Relaxed surfaces of ZnMg4O5 (I4/m)

Miller indices refer to the conventional cell with roughly a = 6.7 Å, c = 4.2 Å. A slab's termination, or an adsorbate's site, needn't be the most stable one. Unless it was free, the lattice is the bulk crystal's, which may come from another functional.

A (130) slab (20 Mg, 25 O and 5 Zn atoms), relaxed in r2SCAN+rVV10:
50
Lattice="4.2055 0 0 2.1027 10.5232 0 0 0 22.7982" pbc="T T F"
O 2.103 10.521 7.128
Mg 2.103 0.007 7.213
O 2.103 2.102 7.178
Mg 4.205 2.098 7.218
Mg 2.103 4.218 7.191
O 4.205 4.203 7.162
O 2.103 6.314 7.173
Zn 4.205 6.312 7.214
Mg 2.103 8.407 7.209
O 4.205 8.428 7.181
Mg 2.103 2.111 9.292
O 4.205 2.137 9.296
O 2.103 4.217 9.266
Mg 4.205 4.227 9.291
Mg 2.103 6.303 9.3
O 4.205 6.308 9.337
O 2.103 8.386 9.292
Mg 4.205 8.41 9.284
Zn 2.103 10.516 9.276
O 4.205 10.522 9.293
O 2.103 2.075 11.384
Mg 4.205 2.1 11.38
Zn 2.103 4.209 11.399
O 4.205 4.209 11.399
O 2.103 6.344 11.414
Mg 4.205 6.318 11.418
Mg 2.103 8.43 11.4
O 4.205 8.426 11.376
O 2.103 10.516 11.423
Mg 4.205 10.511 11.398
O 2.103 0.032 13.506
Mg 4.205 0.009 13.514
Mg 2.103 2.116 13.498
O 4.205 2.111 13.461
O 2.103 4.201 13.532
Mg 4.205 4.192 13.507
Mg 2.103 6.308 13.506
O 4.205 6.281 13.502
O 2.103 8.42 13.505
Zn 4.205 8.426 13.522
Mg 2.103 0.011 15.589
O 2.103 2.104 15.625
Zn 4.205 2.106 15.584
Mg 2.103 4.2 15.607
O 4.205 4.216 15.636
O 2.103 6.316 15.62
Mg 4.205 6.321 15.58
Mg 2.103 8.411 15.586
O 2.103 10.514 15.618
O 4.205 8.421 15.67
